Relaxed surfaces of InBi3Te6 (R-3m)

Miller indices refer to the conventional cell with roughly a = 8.7 Å, c = 31.1 Å. A slab's termination, or an adsorbate's site, needn't be the most stable one. Unless it was free, the lattice is the bulk crystal's, which may come from another functional.

A (0001) slab with H added as an adsorbate (6 Bi, 1 H, 2 In and 12 Te atoms), relaxed in RPBE with the first 12 atoms held:
21
Lattice="8.7039 0 0 -4.3519 7.5378 0 0 0 22.1831" pbc="T T F"
Te 0 0 5.925
Te 4.352 0.08 6.05
Te 2.245 3.729 6.05
Te 6.459 3.729 6.05
Bi 0 2.508 7.721
Bi -2.18 6.284 7.721
Bi 2.18 6.284 7.721
In 4.352 2.513 7.787
Te 2.176 1.256 9.842
Te 6.528 1.256 9.842
Te 0 5.025 9.842
Te 4.352 5.025 9.842
H 0.773 0.454 10.588
Bi 6.487 3.746 11.936
Bi 2.111 3.743 12.029
Bi -0.056 7.495 12.03
In 4.088 7.387 12.317
Te -0.07 2.459 13.727
Te -2.26 6.25 13.727
Te 4.328 2.499 13.774
Te 1.977 6.167 13.89

A (0001) slab (6 Bi, 2 In and 12 Te atoms), relaxed in RPBE with the first 12 atoms held:
20
Lattice="8.7039 0 0 -4.3519 7.5378 0 0 0 22.1831" pbc="T T F"
Te 0 0 5.925
Te 4.352 0.08 6.05
Te 2.245 3.729 6.05
Te 6.459 3.729 6.05
Bi 0 2.508 7.721
Bi -2.18 6.284 7.721
Bi 2.18 6.284 7.721
In 4.352 2.513 7.787
Te 2.176 1.256 9.842
Te 6.528 1.256 9.842
Te 0 5.025 9.842
Te 4.352 5.025 9.842
In 0 0 11.903
Bi 2.182 3.763 11.958
Bi 6.522 3.763 11.958
Bi 0 7.534 11.959
Te 0 2.437 13.633
Te -2.246 6.313 13.63
Te 2.246 6.313 13.63
Te 4.352 2.503 13.759
